Relaxed structures from a DFT study of these cases:
- interstitial H in Hf (P63/mmc)
- a neutral Hf vacancy in Hf (P63/mmc)
- H trapped at a vacancy in Hf (P63/mmc)
- H migration by the interstitial mechanism in Hf (P63/mmc)

They can include metastable forms, forms that only their symmetry keeps from distorting, and reference structures, such as a clean host or a free molecule. Many lattices were held, and may come from another functional. Learned potentials proposed many of the starting structures, and made any amorphous part.

A supercell (1 H and 96 Hf atoms), relaxed in r2SCAN:
97
Lattice="12.7731 0 0 -6.3866 11.0618 0 0 0 15.106" pbc="T T T"
Hf -0.002 1.845 1.186
Hf 3.196 1.837 1.253
Hf 6.385 1.844 1.257
Hf 9.574 1.837 1.254
Hf -1.593 4.618 1.253
Hf 1.59 4.618 1.253
Hf 4.787 4.61 1.258
Hf 7.983 4.61 1.258
Hf -3.194 7.377 1.256
Hf -0.002 7.381 1.253
Hf 3.19 7.376 1.256
Hf 6.385 7.377 1.258
Hf -4.783 10.142 1.253
Hf -1.595 10.139 1.254
Hf 1.59 10.139 1.254
Hf 4.779 10.142 1.253
H 0.003 1.843 3.194
Hf 1.635 0.9 3.807
Hf 4.798 0.92 3.776
Hf 7.981 0.92 3.776
Hf 11.145 0.9 3.809
Hf 0.002 3.726 3.81
Hf 3.2 3.687 3.777
Hf 6.39 3.686 3.777
Hf 9.58 3.688 3.777
Hf -1.596 6.456 3.775
Hf 1.602 6.457 3.776
Hf 4.793 6.451 3.777
Hf 7.986 6.451 3.777
Hf -3.188 9.212 3.776
Hf 0.002 9.217 3.772
Hf 3.192 9.212 3.776
Hf 6.389 9.213 3.777
Hf -0.002 1.845 6.343
Hf 3.199 1.845 6.299
Hf 6.385 1.844 6.295
Hf 9.57 1.846 6.298
Hf -1.603 4.617 6.298
Hf 1.599 4.617 6.299
Hf 4.788 4.61 6.296
Hf 7.982 4.61 6.297
Hf -3.194 7.377 6.295
Hf -0.002 7.376 6.288
Hf 3.191 7.376 6.296
Hf 6.385 7.377 6.296
Hf -4.788 10.135 6.298
Hf -1.599 10.142 6.288
Hf 1.595 10.141 6.288
Hf 4.784 10.134 6.299
Hf 1.601 0.919 8.823
Hf 4.794 0.92 8.812
Hf 7.984 0.921 8.812
Hf 11.175 0.92 8.824
Hf 0.002 3.69 8.823
Hf 3.195 3.687 8.812
Hf 6.388 3.687 8.813
Hf 9.581 3.686 8.813
Hf -1.595 6.454 8.812
Hf 1.599 6.454 8.812
Hf 4.792 6.452 8.813
Hf 7.985 6.452 8.813
Hf -3.19 9.216 8.812
Hf 0.002 9.217 8.809
Hf 3.194 9.216 8.812
Hf 6.388 9.217 8.812
Hf -0.003 1.845 11.323
Hf 3.194 1.848 11.326
Hf 6.385 1.846 11.327
Hf 9.575 1.848 11.326
Hf -1.603 4.612 11.326
Hf 1.598 4.612 11.326
Hf 4.787 4.611 11.33
Hf 7.981 4.611 11.331
Hf -3.196 7.376 11.327
Hf -0.002 7.374 11.326
Hf 3.191 7.376 11.327
Hf 6.384 7.377 11.33
Hf -4.793 10.138 11.326
Hf -1.601 10.143 11.327
Hf 1.596 10.143 11.326
Hf 4.788 10.138 11.326
Hf 1.611 0.914 13.84
Hf 4.795 0.922 13.843
Hf 7.982 0.922 13.844
Hf 11.165 0.914 13.84
Hf 0.002 3.702 13.84
Hf 3.192 3.685 13.849
Hf 6.388 3.687 13.847
Hf 9.585 3.685 13.848
Hf -1.597 6.454 13.843
Hf 1.6 6.455 13.843
Hf 4.792 6.452 13.846
Hf 7.985 6.452 13.847
Hf -3.191 9.215 13.844
Hf 0.001 9.218 13.841
Hf 3.194 9.214 13.843
Hf 6.388 9.221 13.848

A supercell (1 H and 96 Hf atoms), relaxed in r2SCAN:
97
Lattice="12.7731 0 0 -6.3866 11.0618 0 0 0 15.106" pbc="T T T"
Hf 9.577 1.842 1.261
Hf -0.012 1.851 1.253
Hf 3.189 1.882 1.26
Hf 6.393 1.85 1.253
Hf -1.597 4.612 1.261
Hf 1.598 4.609 1.254
Hf 4.784 4.608 1.254
Hf 7.978 4.612 1.26
Hf -3.195 7.365 1.253
Hf -0.001 7.379 1.254
Hf 3.191 7.376 1.26
Hf 6.383 7.38 1.255
Hf -4.826 10.123 1.261
Hf -1.563 10.121 1.262
Hf 1.591 10.138 1.254
Hf 4.792 10.138 1.253
H 3.183 0.008 2.52
Hf 1.567 0.939 3.775
Hf 4.828 0.942 3.776
Hf 7.982 0.923 3.782
Hf 11.182 0.922 3.782
Hf 0.002 3.683 3.783
Hf 3.196 3.697 3.782
Hf 6.39 3.682 3.782
Hf 9.583 3.686 3.777
Hf -1.598 6.453 3.782
Hf 1.598 6.45 3.775
Hf 4.795 6.45 3.775
Hf 7.99 6.453 3.781
Hf -3.19 9.175 3.775
Hf 0.013 9.211 3.784
Hf 3.195 9.219 3.775
Hf 6.378 9.213 3.783
Hf -0.004 1.846 6.299
Hf 3.19 1.844 6.291
Hf 6.386 1.847 6.3
Hf 9.578 1.848 6.296
Hf -1.601 4.609 6.296
Hf 1.593 4.613 6.295
Hf 4.789 4.612 6.294
Hf 7.983 4.61 6.296
Hf -3.196 7.374 6.3
Hf -0.001 7.374 6.295
Hf 3.192 7.376 6.289
Hf 6.384 7.373 6.294
Hf -4.791 10.144 6.29
Hf -1.602 10.143 6.29
Hf 1.597 10.142 6.295
Hf 4.785 10.142 6.296
Hf 1.599 0.92 8.811
Hf 4.79 0.919 8.811
Hf 7.987 0.92 8.816
Hf 11.177 0.921 8.815
Hf 0.002 3.687 8.815
Hf 3.196 3.684 8.812
Hf 6.389 3.688 8.815
Hf 9.582 3.687 8.813
Hf -1.594 6.451 8.816
Hf 1.6 6.453 8.811
Hf 4.791 6.452 8.81
Hf 7.984 6.45 8.815
Hf -3.192 9.22 8.811
Hf -0.002 9.219 8.81
Hf 3.195 9.215 8.811
Hf 6.392 9.218 8.811
Hf 0 1.844 11.33
Hf 3.191 1.843 11.33
Hf 6.381 1.843 11.329
Hf 9.577 1.847 11.331
Hf -1.601 4.61 11.33
Hf 1.593 4.612 11.325
Hf 4.789 4.612 11.326
Hf 7.982 4.61 11.33
Hf -3.196 7.38 11.329
Hf -0.002 7.375 11.326
Hf 3.192 7.376 11.328
Hf 6.384 7.375 11.325
Hf -4.79 10.143 11.33
Hf -1.602 10.143 11.33
Hf 1.595 10.142 11.326
Hf 4.785 10.143 11.325
Hf 1.598 0.92 13.849
Hf 7.988 0.921 13.846
Hf 11.175 0.922 13.847
Hf 0.001 3.689 13.846
Hf 3.196 3.689 13.841
Hf 6.39 3.688 13.846
Hf -1.593 6.45 13.846
Hf 1.6 6.454 13.845
Hf 4.791 6.453 13.846
Hf 7.984 6.45 13.846
Hf 0.004 9.216 13.841
Hf 3.195 9.215 13.845
Hf 6.387 9.215 13.841
Hf 4.791 0.918 13.851
Hf 9.582 3.687 13.854
Hf -3.19 9.221 13.852

A supercell (95 Hf atoms), relaxed in r2SCAN:
95
Lattice="12.7731 0 0 -6.3866 11.0618 0 0 0 15.106" pbc="T T T"
Hf 6.384 1.847 1.259
Hf 3.187 1.881 1.258
Hf 9.58 1.884 1.259
Hf -1.632 4.589 1.259
Hf 1.626 4.587 1.258
Hf 4.779 4.607 1.259
Hf 7.983 4.608 1.259
Hf -3.197 7.374 1.258
Hf -0.002 7.359 1.259
Hf 3.191 7.376 1.259
Hf 6.383 7.384 1.259
Hf -4.825 10.126 1.259
Hf -1.61 10.147 1.259
Hf 1.608 10.149 1.258
Hf 4.824 10.125 1.259
Hf 1.595 0.922 3.744
Hf 11.18 0.923 3.742
Hf 0.001 3.683 3.742
Hf 4.787 0.923 3.771
Hf 7.991 0.924 3.771
Hf 3.187 3.683 3.787
Hf 6.387 3.691 3.776
Hf 9.586 3.683 3.789
Hf -1.595 6.445 3.771
Hf 1.599 6.444 3.771
Hf 4.795 6.449 3.775
Hf 7.98 6.449 3.776
Hf -3.196 9.219 3.771
Hf 0.003 9.216 3.762
Hf 3.201 9.22 3.77
Hf 6.387 9.225 3.787
Hf -0.004 1.846 6.208
Hf 3.181 1.836 6.29
Hf 6.384 1.846 6.29
Hf 9.586 1.836 6.291
Hf -1.587 4.607 6.29
Hf 1.58 4.606 6.291
Hf 4.785 4.61 6.292
Hf 7.979 4.611 6.293
Hf -3.197 7.375 6.29
Hf -0.003 7.383 6.288
Hf 3.191 7.376 6.289
Hf 6.383 7.378 6.292
Hf -1.593 10.138 6.287
Hf 1.588 10.138 6.288
Hf -4.79 10.154 6.29
Hf 4.784 10.155 6.291
Hf 1.581 0.931 8.812
Hf 4.788 0.917 8.812
Hf 7.987 0.918 8.812
Hf 11.194 0.931 8.812
Hf 0 3.668 8.812
Hf 3.198 3.688 8.812
Hf 6.387 3.686 8.812
Hf 9.576 3.69 8.812
Hf -1.591 6.451 8.812
Hf 1.594 6.452 8.812
Hf 4.789 6.453 8.812
Hf 7.985 6.453 8.812
Hf -3.19 9.221 8.812
Hf 0.001 9.217 8.812
Hf 3.192 9.221 8.812
Hf 6.387 9.213 8.812
Hf 3.18 1.836 11.333
Hf 6.383 1.847 11.334
Hf 9.586 1.836 11.333
Hf -1.587 4.606 11.333
Hf 1.58 4.606 11.332
Hf 4.784 4.611 11.332
Hf 7.979 4.611 11.331
Hf -3.198 7.375 11.334
Hf -0.003 7.383 11.335
Hf 3.19 7.376 11.335
Hf 6.383 7.378 11.332
Hf -1.593 10.138 11.336
Hf 1.587 10.138 11.335
Hf -4.79 10.154 11.333
Hf 4.784 10.155 11.333
Hf -0.004 1.846 11.415
Hf 3.186 3.683 13.836
Hf 6.387 3.691 13.848
Hf 9.586 3.683 13.834
Hf 4.795 6.45 13.85
Hf 7.98 6.45 13.848
Hf 6.387 9.226 13.836
Hf 1.594 0.922 13.88
Hf 4.787 0.923 13.852
Hf 7.99 0.924 13.852
Hf 11.18 0.923 13.882
Hf 0.001 3.683 13.882
Hf -1.595 6.445 13.852
Hf 1.599 6.444 13.853
Hf -3.196 9.22 13.852
Hf 0.003 9.216 13.861
Hf 3.201 9.22 13.853

A supercell (1 H and 95 Hf atoms), relaxed in r2SCAN:
96
Lattice="12.7731 0 0 -6.3866 11.0618 0 0 0 15.106" pbc="T T T"
H -0.005 3.538 0.878
Hf 6.384 1.847 1.258
Hf 3.195 1.878 1.255
Hf 9.572 1.879 1.254
Hf -1.638 4.589 1.259
Hf 1.63 4.587 1.26
Hf 4.795 4.609 1.259
Hf 7.966 4.611 1.259
Hf -3.206 7.383 1.259
Hf -0.003 7.364 1.254
Hf 3.2 7.384 1.259
Hf 6.383 7.397 1.257
Hf -4.826 10.138 1.259
Hf 4.826 10.138 1.259
Hf -1.609 10.15 1.258
Hf 1.607 10.15 1.257
Hf 11.181 0.921 3.749
Hf 1.595 0.921 3.751
Hf 4.788 0.923 3.773
Hf 7.99 0.923 3.773
Hf 0.001 3.687 3.822
Hf 3.189 3.686 3.786
Hf 6.387 3.688 3.78
Hf 9.582 3.686 3.787
Hf -1.6 6.44 3.768
Hf 1.604 6.439 3.767
Hf 4.793 6.447 3.769
Hf 7.983 6.447 3.77
Hf -3.196 9.22 3.771
Hf 0.003 9.212 3.763
Hf 3.203 9.221 3.77
Hf 6.388 9.229 3.788
Hf -0.003 1.831 6.223
Hf 3.18 1.838 6.288
Hf 6.384 1.844 6.291
Hf 9.588 1.837 6.288
Hf -1.591 4.606 6.295
Hf 1.584 4.606 6.296
Hf 4.786 4.609 6.293
Hf 7.978 4.61 6.294
Hf -3.196 7.374 6.289
Hf -0.002 7.378 6.285
Hf 3.19 7.374 6.288
Hf 6.383 7.375 6.289
Hf -4.787 10.15 6.291
Hf -1.593 10.136 6.288
Hf 1.588 10.136 6.288
Hf 4.782 10.151 6.292
Hf 1.585 0.926 8.811
Hf 4.789 0.915 8.811
Hf 7.988 0.916 8.811
Hf 11.191 0.927 8.812
Hf 0.001 3.665 8.825
Hf 3.197 3.686 8.813
Hf 6.387 3.684 8.811
Hf 9.577 3.687 8.812
Hf -1.591 6.448 8.812
Hf 1.594 6.45 8.813
Hf 4.79 6.452 8.809
Hf 7.984 6.453 8.81
Hf -3.187 9.217 8.811
Hf 0.002 9.215 8.811
Hf 3.191 9.217 8.811
Hf 6.388 9.212 8.81
Hf 3.18 1.837 11.331
Hf 6.383 1.845 11.331
Hf 9.588 1.837 11.331
Hf -1.592 4.606 11.338
Hf 1.584 4.607 11.337
Hf 4.786 4.61 11.329
Hf 7.978 4.611 11.328
Hf -3.197 7.373 11.333
Hf -0.004 7.379 11.333
Hf 3.189 7.374 11.334
Hf 6.383 7.375 11.33
Hf -4.787 10.148 11.329
Hf -1.593 10.136 11.336
Hf 1.588 10.136 11.334
Hf 4.781 10.149 11.328
Hf -0.003 1.827 11.406
Hf 4.789 0.923 13.849
Hf 7.987 0.923 13.848
Hf 3.191 3.688 13.838
Hf 6.387 3.689 13.843
Hf 9.579 3.688 13.836
Hf 4.796 6.45 13.849
Hf 7.979 6.45 13.847
Hf 6.387 9.229 13.832
Hf 1.599 0.914 13.868
Hf 11.177 0.914 13.869
Hf 0.001 3.675 13.883
Hf -1.599 6.443 13.855
Hf 1.603 6.442 13.857
Hf -3.199 9.22 13.852
Hf 0.003 9.215 13.859
Hf 3.205 9.221 13.852
